Relaxed crystal structures

CsFe2AuO5 (Cmme), relaxed in r2SCAN+U:
{"group": "Cmme", "cell": {"a": 6.115, "b": 15.775, "c": 6.062}, "sites": [["Cs", "4g", 0, 0.25, 0.1993], ["Fe", "8m", 0, 0.1345, 0.6532], ["Au", "4a", 0.25, 0, 0], ["O", "4g", 0, 0.25, 0.7204], ["O", "8k", 0.25, 0.1118, 0.5], ["O", "8m", 0, 0.0829, 0.9692]]}
